Relaxed point defects in Zr6Nb2O17 (C2)

Each is one defect in a periodic cell, named by the atoms that it adds and removes. Nearby atoms may have rearranged, and its site needn't be the most stable one. Unless it was free, the lattice is the bulk crystal's, which may come from another functional.

One interstitial Nb atom (Nb17O136Zr48, charge +4, atomic moments summing to 0.9 μB), loosely relaxed in r2SCAN:
201
Lattice="0 10.4991 0 -1.0421 5.2495 9.9058 20.24 2.6248 4.9871" pbc="T T T"
Zr 0.012 5.361 0.047
O 1.38 1.846 1.183
O 1.383 7.03 1.184
O 3.83 10.138 1.438
O 3.817 4.909 1.471
O 1.301 9.65 1.515
O 1.289 4.421 1.583
O 6.417 4.844 1.749
O 6.424 10.092 1.742
O 3.785 2.354 1.946
O 3.753 7.585 1.957
Zr -0.083 8.035 2.122
O 6.36 2.177 2.246
O 6.357 7.43 2.235
Zr -0.18 2.658 2.344
O 8.793 2.209 2.611
O 8.791 7.461 2.605
Zr 2.453 11.258 2.686
Zr 2.443 5.965 2.756
O 11.344 2.325 2.903
O 11.342 7.573 2.904
Zr 5.045 3.745 3.034
Zr 5.039 8.979 3.005
Nb 7.489 6.011 3.27
Nb 7.491 11.253 3.27
O 0.622 11.484 3.483
O 0.503 6.231 3.645
Zr 9.949 3.775 3.668
Zr 9.946 9.022 3.667
O 3.119 4.329 3.904
O 5.447 5.627 3.881
O 3.093 9.581 3.866
O 5.448 10.856 3.872
Zr 12.408 5.997 4.003
O 0.575 8.849 4.018
Zr 12.409 11.247 3.993
O 0.741 3.449 4.061
O 7.728 4.214 4.111
O 7.727 9.455 4.111
Zr 14.981 3.768 4.305
Zr 14.967 9.013 4.306
O 10.117 5.693 4.415
O 10.111 10.941 4.411
O 2.926 7.005 4.506
Nb 17.481 11.285 4.545
O 3.016 12.217 4.492
Nb 17.473 6.015 4.614
O 5.367 8.229 4.845
O 5.404 2.984 4.859
O 12.077 4.085 4.882
O 12.085 9.336 4.885
Zr -0.522 4.731 4.955
O 7.588 6.708 5.047
O 14.307 5.594 5.081
O 14.299 10.842 5.068
O 7.57 11.948 5.053
Nb 2.277 3.357 5.419
Nb 2.351 8.752 5.428
O 9.569 3.057 5.514
O 16.699 4.402 5.484
O 9.575 8.313 5.517
O 16.699 9.645 5.472
Zr 4.758 6.384 5.626
Zr 4.81 11.642 5.62
O 19.05 6.255 5.808
O 11.976 6.836 5.824
O 19.05 11.563 5.765
O 11.971 12.083 5.816
Zr 7.317 3.377 5.934
Zr 7.306 8.624 5.932
O 14.242 8.253 6.037
O 14.235 13.499 6.022
O 16.591 6.979 6.076
O 16.616 12.211 6.06
Zr 9.769 6.401 6.268
O 0.932 9.916 6.258
Zr 9.771 11.643 6.269
O 0.809 12.498 6.264
O 19.117 3.614 6.391
O 0.887 4.525 6.444
O 3.359 4.919 6.431
O 0.868 7.419 6.358
O 19.118 8.922 6.425
O 3.412 10.177 6.447
O 5.919 4.852 6.701
Nb 12.215 8.645 6.662
O 5.93 10.097 6.714
Nb 12.21 13.89 6.657
Zr 14.646 6.387 6.906
O 3.306 7.629 6.885
Zr 14.646 11.635 6.877
O 3.299 12.849 6.896
O 8.378 4.955 7.04
O 8.382 10.198 7.042
O 5.849 7.434 7.191
Zr 17.242 8.658 7.22
O 5.859 12.689 7.204
O 10.91 4.833 7.332
O 10.917 10.086 7.336
Zr 17.281 13.923 7.275
O 8.278 7.463 7.557
Zr 1.915 11.294 7.616
O 8.284 12.708 7.557
O 13.337 4.818 7.687
Zr 1.952 6.031 7.672
O 13.346 10.062 7.698
O 10.815 12.826 7.849
O 10.815 7.581 7.852
O 15.898 4.98 7.997
Zr 4.553 9.007 8.016
O 15.888 10.259 8.009
Zr 4.551 14.259 7.987
Nb 6.981 6.02 8.227
O 13.276 7.482 8.189
Nb 6.989 11.264 8.234
O 13.267 12.725 8.177
O 15.785 12.807 8.446
O 0.079 6.299 8.467
O 18.308 7.156 8.454
O 15.836 7.548 8.463
O 18.325 10.048 8.53
O 0.083 11.486 8.502
O 18.388 4.628 8.628
Zr 9.426 9.023 8.625
O 18.265 12.544 8.634
Zr 9.426 14.27 8.62
O 2.582 9.581 8.833
O 2.605 14.851 8.816
O 4.958 5.626 8.857
O 4.964 10.872 8.871
Zr 11.88 6.004 8.954
Zr 11.892 11.251 8.956
O 0.145 8.936 9.132
O 7.222 9.458 9.075
O 0.145 14.128 9.088
O 7.22 14.708 9.066
Zr 14.436 9.014 9.267
Zr 14.387 14.272 9.274
O 9.631 5.682 9.379
O 2.498 7.014 9.422
O 9.624 10.935 9.376
O 2.499 12.271 9.409
Nb 16.919 5.988 9.472
Nb 16.844 11.382 9.463
O 4.897 8.212 9.824
O 11.619 9.334 9.845
O 4.887 13.465 9.811
O 11.636 14.576 9.839
Nb 19.715 10.078 9.936
Zr 19.717 13.387 9.939
O 13.793 5.615 10.033
O 7.121 6.705 10.007
O 13.829 10.86 10.046
O 7.125 11.957 10.01
Nb 1.716 8.655 10.347
Nb 1.724 13.884 10.275
O 16.272 9.633 10.387
O 16.182 14.846 10.401
O 9.08 8.316 10.48
O 9.087 13.568 10.476
Zr 4.229 6.384 10.588
Zr 4.216 11.638 10.589
O 18.452 6.077 10.836
O 11.469 6.84 10.781
O 11.469 12.082 10.78
Zr 6.79 8.619 10.896
O 18.621 11.476 10.873
Zr 6.79 13.87 10.885
O 16.077 6.955 10.991
O 13.755 8.255 11.013
O 16.103 12.208 11.029
O 13.753 13.484 11.022
Zr 9.249 6.399 11.226
O 18.694 8.86 11.25
Zr 9.25 11.649 11.224
O 18.579 14.11 11.41
Nb 11.71 8.637 11.621
Nb 11.708 13.879 11.621
Zr 14.153 6.372 11.859
Zr 14.159 11.607 11.888
O 7.853 10.198 11.989
O 7.853 15.445 11.987
Zr 16.751 8.593 12.135
Zr 16.743 13.887 12.205
O 10.405 10.084 12.285
O 10.403 15.332 12.282
Zr 19.379 15.781 12.548
O 12.837 15.303 12.645
O 12.84 10.057 12.657
Zr 19.28 10.66 12.771
O 15.443 10.214 12.936
O 15.413 15.481 12.947
O 12.78 7.473 13.142
O 12.773 12.721 13.149
O 17.907 7.051 13.313
O 15.38 7.538 13.423
O 17.898 12.279 13.378
O 15.368 12.768 13.456
O 17.812 9.66 13.707
O 17.817 14.974 13.708
Zr 19.184 7.986 14.846

O in place of one Zr atom (Nb16O137Zr47, charge -2), loosely relaxed in r2SCAN:
200
Lattice="0 10.4991 0 -1.0421 5.2495 9.9058 20.24 2.6248 4.9871" pbc="T T T"
Zr 0.07 0.087 0.088
Zr 0.096 5.321 0.1
O 1.302 1.718 1.154
O 1.354 7.002 1.192
O 3.831 4.818 1.43
O 3.707 9.913 1.446
O 1.278 4.325 1.61
O 1.238 9.573 1.615
O 6.39 4.731 1.705
O 6.475 9.881 1.908
O 3.596 2.339 2
O 3.762 7.433 1.952
O 6.324 7.293 2.206
O 6.404 2.22 2.372
Zr -0.165 2.687 2.406
Zr -0.181 7.95 2.405
O 8.829 2.175 2.6
O 8.766 7.449 2.607
Zr 2.465 11.164 2.639
Zr 2.412 5.877 2.697
O 11.356 2.335 2.918
O 11.333 7.589 2.913
Zr 4.966 3.606 2.959
Zr 4.968 8.925 2.953
Nb 7.398 11.226 3.191
Nb 7.453 5.955 3.27
O 0.591 6.246 3.525
O 0.629 11.493 3.518
Zr 9.945 3.763 3.683
Zr 9.929 9.047 3.674
O 3.098 4.258 3.885
O 5.48 5.497 3.914
O 3.083 9.496 3.887
O 5.419 10.79 3.905
Zr 12.426 6.017 4.006
Zr 12.433 11.266 4.017
O 7.775 4.186 4.147
O 0.633 3.592 4.162
O 0.613 8.836 4.166
O 7.819 9.477 4.191
Zr 15.016 3.84 4.335
Zr 15.017 9.087 4.334
O 10.153 5.68 4.422
O 10.182 10.94 4.443
Nb 17.569 6.167 4.549
O 2.998 6.916 4.461
Nb 17.56 11.416 4.547
O 3.002 12.17 4.48
O 5.42 8.127 4.791
O 5.381 2.927 4.872
O 12.102 4.098 4.901
O 12.123 9.346 4.903
Zr -0.446 5.347 5.047
O 7.655 6.671 5.034
Zr -0.427 10.609 5.032
O 7.595 11.932 5.026
O 14.277 5.648 5.112
O 14.289 10.899 5.114
Nb 2.173 3.287 5.329
Nb 2.161 8.541 5.318
O 9.586 3.045 5.527
O 16.706 4.48 5.48
O 9.618 8.299 5.522
O 16.715 9.723 5.476
Zr 4.717 6.314 5.608
Zr 4.728 11.585 5.612
O 11.971 6.856 5.827
O 19.056 11.515 5.848
O 11.974 12.111 5.837
Zr 7.257 3.301 5.926
O 19.066 6.267 5.857
Zr 7.303 8.59 5.905
O 14.251 8.295 6.047
O 14.247 13.547 6.046
O 0.821 7.001 6.138
O 16.614 7.051 6.066
O 0.834 12.253 6.149
O 16.61 12.303 6.066
Zr 9.789 6.397 6.264
Zr 9.76 11.643 6.275
O 19.093 3.669 6.37
O 3.284 4.814 6.375
O 19.114 8.917 6.368
O 3.311 10.063 6.379
O 0.768 4.321 6.549
O 0.795 9.587 6.547
Nb 12.247 8.656 6.679
O 5.887 10.028 6.689
Nb 12.247 13.902 6.679
O 5.844 4.793 6.814
Zr 14.732 6.433 6.916
O 3.249 7.5 6.866
Zr 14.729 11.685 6.921
O 3.245 12.753 6.908
O 8.369 4.928 7.013
O 5.859 7.39 7.14
O 8.367 10.177 7.059
O 5.805 12.594 7.219
O 10.93 4.839 7.337
Zr 17.294 8.776 7.26
O 10.925 10.097 7.344
Zr 17.291 14.028 7.264
Zr -0.695 7.954 7.379
Zr -0.691 13.209 7.376
O 8.301 7.458 7.538
O 8.251 12.692 7.556
O 13.37 4.834 7.72
Zr 1.867 5.894 7.656
O 13.365 10.087 7.718
Zr 1.898 11.156 7.677
O 10.834 7.587 7.868
Zr 4.448 8.932 7.864
O 10.817 12.832 7.867
O 15.917 5.084 8.045
O 15.913 10.332 8.04
Zr 4.409 14.156 7.996
Nb 7.023 6.006 8.212
O 13.311 7.496 8.19
Nb 6.956 11.198 8.246
O 13.305 12.749 8.195
O -0.004 6.209 8.425
O 15.876 7.637 8.469
O 18.353 10.055 8.544
O 0.082 11.506 8.486
O 15.875 12.883 8.473
O 18.366 4.798 8.555
O 18.368 7.378 8.565
Zr 9.434 9.024 8.648
O 18.372 12.631 8.564
Zr 9.419 14.268 8.627
O 4.969 5.761 8.814
O 2.64 9.543 8.817
O 2.585 14.748 8.802
O 4.972 10.715 8.884
Zr 11.915 6.012 8.957
Zr 11.908 11.269 8.963
O 0.093 8.863 9.102
O 7.232 9.41 9.112
O 0.115 14.115 9.117
O 7.248 14.717 9.093
O 9.623 5.69 9.349
O 2.26 7.023 9.286
Zr 14.503 9.089 9.287
Zr 14.506 14.335 9.294
O 9.601 10.942 9.379
O 2.507 12.193 9.409
Nb 17.056 6.166 9.504
Nb 17.06 11.418 9.507
O 4.896 7.946 9.731
O 11.566 9.357 9.847
O 4.895 13.406 9.784
O 11.566 14.601 9.854
O 4.632 6.511 9.996
O 7.227 6.7 9.972
O 7.12 11.919 10
O 13.759 5.64 10.07
O 13.751 10.895 10.069
Nb 1.681 8.471 10.278
Nb 1.649 13.797 10.333
O 16.184 9.733 10.432
O 16.199 14.973 10.434
O 9.108 8.329 10.508
O 9.066 13.555 10.476
Zr 4.171 11.533 10.585
O 18.556 6.278 10.811
O 11.443 6.86 10.769
O 18.56 11.536 10.809
O 11.428 12.112 10.775
Zr 6.774 8.525 10.941
Zr 6.752 13.844 10.889
O 16.09 7.049 11.015
O 13.713 8.295 10.987
O 16.093 12.3 11.021
O 13.714 13.542 10.991
Zr 9.26 6.396 11.217
Zr 9.231 11.651 11.235
O 18.569 8.931 11.297
O 18.601 14.173 11.324
Nb 11.711 8.656 11.628
Nb 11.714 13.904 11.632
Zr 14.2 6.437 11.872
Zr 14.205 11.684 11.87
O 7.831 10.175 11.997
O 7.858 15.449 11.981
Zr 16.766 8.778 12.214
Zr 16.779 14.027 12.219
O 10.397 10.098 12.295
O 10.405 15.347 12.296
O 12.836 10.087 12.666
O 12.841 15.337 12.669
O 15.381 10.331 12.995
O 15.386 15.579 12.991
O 12.781 7.501 13.14
O 12.778 12.747 13.14
O 15.339 7.637 13.418
O 15.347 12.887 13.419
O 17.825 7.38 13.513
O 17.822 10.062 13.49
O 17.842 12.636 13.527
O 17.834 15.313 13.489

O in place of one Zr atom (Nb16O137Zr47, charge -4), loosely relaxed in r2SCAN:
200
Lattice="0 10.4991 0 -1.0421 5.2495 9.9058 20.24 2.6248 4.9871" pbc="T T T"
Zr 0.073 0.066 0.114
Zr 0.107 5.3 0.129
O 1.301 1.683 1.167
O 1.334 6.963 1.21
O 3.796 4.761 1.464
O 3.673 9.872 1.468
O 1.264 4.29 1.641
O 1.215 9.542 1.64
O 6.381 4.74 1.767
O 3.565 2.308 2.048
O 3.735 7.389 1.962
O 6.469 9.772 2.058
O 6.29 7.247 2.204
O 6.341 2.154 2.335
Zr -0.152 2.675 2.426
Zr -0.173 7.934 2.423
O 8.789 2.197 2.546
O 8.738 7.498 2.555
Zr 2.405 5.849 2.728
Zr 2.458 11.134 2.672
O 11.335 2.342 2.898
O 11.313 7.598 2.888
Zr 4.967 3.579 2.974
Zr 4.924 8.871 2.994
Nb 7.446 5.977 3.241
Nb 7.36 11.232 3.186
O 0.575 6.229 3.547
O 0.612 11.475 3.534
Zr 9.904 3.771 3.611
Zr 9.901 9.061 3.626
O 3.097 4.244 3.926
O 5.47 5.489 3.924
O 3.059 9.479 3.915
Zr 12.411 6.03 3.977
O 5.4 10.763 3.964
Zr 12.422 11.287 3.994
O 7.779 4.196 4.122
O 0.632 3.571 4.19
O 0.599 8.819 4.196
O 7.873 9.503 4.223
Zr 14.989 3.87 4.324
Zr 14.989 9.119 4.327
O 10.187 5.676 4.399
O 10.221 10.946 4.414
O 2.989 6.912 4.467
O 2.98 12.15 4.51
Nb 17.563 6.183 4.561
Nb 17.55 11.431 4.558
O 5.387 2.875 4.843
O 5.44 8.102 4.787
O 12.171 4.118 4.88
O 12.197 9.366 4.877
O 7.718 6.703 5.003
O 7.65 11.942 4.996
Zr -0.428 5.315 5.081
O 14.297 5.69 5.089
Zr -0.421 10.581 5.063
O 14.307 10.944 5.094
Nb 2.197 3.262 5.382
Nb 2.171 8.535 5.373
O 9.632 3.067 5.481
O 16.701 4.49 5.482
O 9.703 8.323 5.5
O 16.703 9.735 5.48
Zr 4.709 6.283 5.612
Zr 4.704 11.568 5.676
O 12 6.867 5.81
O 11.998 12.13 5.821
Zr 7.263 3.315 5.9
O 19.063 6.248 5.87
Zr 7.3 8.612 5.897
O 19.039 11.498 5.867
O 16.623 7.061 6.086
O 14.272 8.322 6.057
O 16.613 12.317 6.083
O 14.27 13.577 6.056
Zr 9.792 6.418 6.225
O 0.827 6.971 6.163
Zr 9.763 11.664 6.234
O 0.826 12.224 6.165
O 19.087 3.657 6.385
O 3.288 4.802 6.404
O 19.101 8.901 6.379
O 3.273 10.064 6.393
O 0.769 4.299 6.581
O 5.918 4.78 6.641
O 0.777 9.556 6.584
Nb 12.243 8.671 6.65
O 5.89 10.008 6.706
Nb 12.251 13.924 6.655
Zr 14.727 6.456 6.911
O 3.237 7.498 6.878
Zr 14.725 11.708 6.917
O 3.238 12.752 6.948
O 8.392 4.963 6.99
O 8.378 10.21 7.027
O 5.878 7.376 7.084
O 5.829 12.635 7.194
O 10.937 4.856 7.31
Zr 17.284 8.796 7.268
O 10.933 10.114 7.312
Zr 17.28 14.049 7.272
Zr -0.681 7.932 7.39
Zr -0.685 13.184 7.388
O 8.304 7.487 7.505
O 8.275 12.71 7.514
O 13.368 4.868 7.703
Zr 1.901 5.883 7.694
O 13.361 10.118 7.698
Zr 1.916 11.148 7.694
O 10.834 7.595 7.849
O 10.82 12.852 7.839
Zr 4.479 8.86 8.024
O 15.899 10.353 8.048
O 15.905 5.106 8.051
Zr 4.493 14.288 8.101
Nb 7 6.035 8.154
O 13.301 7.527 8.179
Nb 6.951 11.224 8.216
O 13.299 12.782 8.186
O 18.35 4.838 8.54
O 4.916 5.887 8.545
O 0.02 6.199 8.46
O 15.859 7.657 8.477
O 18.335 10.092 8.53
O 0.061 11.481 8.495
O 15.859 12.904 8.482
O 18.349 7.417 8.609
Zr 9.444 9.053 8.619
O 18.35 12.669 8.607
Zr 9.41 14.284 8.582
O 4.998 10.783 8.836
O 2.511 14.688 8.788
Zr 11.908 6.033 8.943
O 2.627 9.541 8.858
Zr 11.906 11.293 8.946
O 7.223 14.693 8.998
O 0.098 8.831 9.129
O 7.332 9.465 9.101
O 0.061 14.085 9.146
O 9.656 5.688 9.343
O 2.349 6.99 9.34
Zr 14.48 9.115 9.28
Zr 14.488 14.364 9.29
O 9.679 10.961 9.365
O 2.459 12.145 9.443
Nb 17.049 6.184 9.514
Nb 17.051 11.433 9.518
O 4.805 15.532 9.715
O 5.01 8.268 9.754
O 11.631 9.368 9.815
O 4.916 13.191 9.787
O 11.63 14.618 9.834
O 7.238 6.688 9.923
O 7.212 11.942 9.972
O 13.78 5.681 10.052
O 13.77 10.934 10.054
Nb 1.697 8.432 10.303
Nb 1.639 13.763 10.334
O 16.183 9.74 10.434
O 9.097 13.598 10.441
O 16.195 14.984 10.437
O 9.184 8.329 10.474
Zr 4.153 11.456 10.572
O 18.551 6.262 10.828
O 11.474 6.864 10.77
Zr 6.677 8.531 10.85
O 18.552 11.515 10.827
O 11.455 12.134 10.769
Zr 6.673 13.868 10.818
O 16.095 7.06 11.034
O 13.727 8.323 10.995
O 16.096 12.309 11.039
O 13.735 13.571 11.004
Zr 9.231 6.411 11.191
Zr 9.205 11.687 11.195
O 18.571 8.912 11.319
O 18.586 14.155 11.333
Nb 11.692 8.669 11.598
Nb 11.705 13.922 11.611
Zr 14.187 6.464 11.869
Zr 14.194 11.708 11.871
O 7.818 15.476 11.945
O 7.817 10.214 11.964
Zr 16.755 8.796 12.222
Zr 16.761 14.044 12.228
O 10.383 10.106 12.257
O 10.388 15.355 12.264
O 12.82 10.12 12.64
O 12.827 15.373 12.646
O 15.367 10.35 12.999
O 15.365 15.599 12.996
O 12.76 7.539 13.131
O 12.759 12.782 13.133
O 15.316 7.658 13.423
O 15.324 12.906 13.43
O 17.812 10.095 13.476
O 17.811 15.349 13.471
O 17.798 7.422 13.556
O 17.819 12.673 13.568

O in place of one Zr atom (Nb16O137Zr47, charge -1, atomic moments summing to 0.9 μB), loosely relaxed in r2SCAN:
200
Lattice="0 10.4991 0 -1.0421 5.2495 9.9058 20.24 2.6248 4.9871" pbc="T T T"
Zr 0.064 0.093 0.076
Zr 0.082 5.326 0.082
O 1.302 1.754 1.169
O 1.358 7.03 1.2
O 3.836 4.826 1.414
O 3.724 9.922 1.438
O 1.297 4.345 1.584
O 1.251 9.601 1.593
O 6.402 4.74 1.697
O 3.776 7.444 1.944
O 6.479 9.911 1.881
O 3.626 2.351 1.977
O 6.337 7.314 2.208
O 6.42 2.229 2.341
Zr -0.181 2.684 2.414
Zr -0.192 7.952 2.405
O 8.844 2.179 2.615
O 8.775 7.448 2.615
Zr 2.47 11.178 2.621
Zr 2.419 5.895 2.686
O 11.362 2.34 2.927
O 11.337 7.595 2.92
Zr 4.98 8.938 2.948
Zr 4.977 3.618 2.956
Nb 7.409 11.237 3.188
Nb 7.46 5.964 3.278
O 0.599 6.245 3.516
O 0.636 11.492 3.517
Zr 9.958 3.769 3.704
Zr 9.933 9.05 3.681
O 3.099 4.263 3.87
O 5.478 5.512 3.899
O 3.086 9.499 3.874
O 5.425 10.809 3.881
Zr 12.433 6.016 4.015
Zr 12.436 11.262 4.03
O 7.773 4.193 4.15
O 0.633 3.593 4.152
O 0.615 8.837 4.155
O 7.804 9.479 4.176
Zr 15.021 3.828 4.34
Zr 15.025 9.075 4.339
O 10.144 5.686 4.433
Nb 17.569 6.147 4.55
O 2.999 6.916 4.463
O 10.174 10.94 4.457
Nb 17.563 11.397 4.545
O 3.013 12.184 4.462
O 5.414 8.142 4.807
O 5.391 2.954 4.876
O 12.089 4.103 4.918
O 12.11 9.347 4.92
Zr -0.461 5.353 5.021
O 7.626 6.672 5.044
Zr -0.441 10.614 5.01
O 7.582 11.941 5.023
O 14.278 5.637 5.118
O 14.288 10.886 5.121
Nb 2.17 3.302 5.319
Nb 2.153 8.545 5.307
O 9.574 3.045 5.539
O 16.713 4.468 5.478
O 9.595 8.295 5.521
O 16.722 9.711 5.474
Zr 4.723 6.322 5.597
Zr 4.737 11.6 5.589
O 19.072 6.262 5.848
O 11.968 6.858 5.833
O 19.062 11.513 5.84
O 11.972 12.112 5.844
Zr 7.264 3.309 5.935
Zr 7.312 8.596 5.898
O 14.252 8.287 6.049
O 14.246 13.539 6.049
O 0.819 7.03 6.14
O 16.612 7.04 6.06
O 16.608 12.291 6.058
O 0.842 12.278 6.16
Zr 9.802 6.4 6.276
Zr 9.763 11.644 6.29
O 19.096 3.662 6.369
O 3.293 4.816 6.371
O 19.118 8.912 6.367
O 3.318 10.066 6.366
O 0.767 4.35 6.526
O 0.798 9.612 6.525
Nb 12.253 8.657 6.691
O 5.898 10.046 6.663
Nb 12.249 13.901 6.691
O 5.83 4.817 6.866
Zr 14.732 6.425 6.921
O 3.258 7.494 6.878
Zr 14.728 11.677 6.925
O 3.251 12.745 6.889
O 8.375 4.935 7.021
O 8.371 10.177 7.068
O 5.857 7.394 7.166
O 5.809 12.595 7.212
Zr 17.296 8.756 7.257
Zr 17.291 14.005 7.261
O 10.931 4.844 7.354
Zr -0.709 7.967 7.373
O 10.927 10.1 7.358
Zr -0.7 13.216 7.375
O 8.309 7.457 7.547
Zr 1.862 5.903 7.639
O 8.248 12.698 7.566
O 13.371 4.828 7.728
O 13.368 10.08 7.727
Zr 1.89 11.16 7.667
Zr 4.456 8.97 7.805
O 10.837 7.593 7.878
O 10.816 12.835 7.879
O 15.924 5.068 8.039
O 15.921 10.316 8.034
Zr 4.392 14.115 7.976
Nb 7.045 6.029 8.212
O 13.314 7.488 8.197
O 13.306 12.742 8.203
Nb 6.955 11.202 8.252
O 0.006 6.232 8.427
O 18.378 7.331 8.539
O 15.882 7.622 8.47
O 0.085 11.509 8.483
O 18.382 12.585 8.537
O 15.88 12.868 8.472
O 18.372 4.75 8.574
O 18.364 10.008 8.562
Zr 9.417 14.27 8.631
Zr 9.436 9.03 8.654
O 2.649 9.505 8.807
O 2.588 14.738 8.783
O 4.911 5.794 8.931
O 4.96 10.723 8.865
Zr 11.918 6.012 8.967
Zr 11.91 11.266 8.973
O 0.105 8.868 9.087
O 7.195 9.398 9.108
O 0.121 14.122 9.105
O 7.212 14.744 9.095
O 2.262 6.963 9.331
Zr 14.507 9.076 9.292
Zr 14.508 14.324 9.296
O 9.593 5.69 9.363
O 9.581 10.937 9.395
O 2.513 12.187 9.401
Nb 17.053 6.144 9.507
Nb 17.058 11.396 9.506
O 4.843 7.918 9.731
O 4.893 13.415 9.781
O 4.446 6.592 9.923
O 11.559 9.361 9.865
O 11.553 14.609 9.871
O 7.174 6.719 9.976
O 7.092 11.918 10.001
O 13.759 5.63 10.074
O 13.753 10.885 10.074
Nb 1.669 8.503 10.287
Nb 1.65 13.806 10.33
O 16.189 9.72 10.431
O 16.202 14.961 10.432
O 9.085 8.321 10.504
O 9.039 13.549 10.467
Zr 4.187 11.548 10.578
O 18.555 6.276 10.802
O 11.438 6.863 10.772
O 18.559 11.534 10.797
O 11.422 12.116 10.777
Zr 6.758 13.849 10.893
O 16.089 7.038 11.009
O 13.715 8.285 10.991
Zr 6.811 8.552 10.97
O 16.093 12.289 11.013
O 13.715 13.534 10.993
Zr 9.273 6.398 11.234
Zr 9.244 11.657 11.249
O 18.575 8.925 11.301
O 18.606 14.171 11.323
Nb 11.721 8.657 11.639
Nb 11.721 13.905 11.641
Zr 14.201 6.428 11.876
Zr 14.207 11.676 11.873
O 7.847 10.18 12.009
O 7.865 15.453 11.985
Zr 16.769 8.761 12.212
Zr 16.785 14.01 12.215
O 10.405 10.101 12.308
O 10.409 15.35 12.309
O 12.842 10.079 12.676
O 12.845 15.328 12.679
O 15.388 10.317 12.992
O 15.395 15.566 12.987
O 12.786 7.493 13.148
O 12.782 12.74 13.146
O 15.348 7.623 13.418
O 15.357 12.874 13.419
O 17.84 7.347 13.496
O 17.827 10.033 13.497
O 17.855 12.602 13.506
O 17.842 15.282 13.499
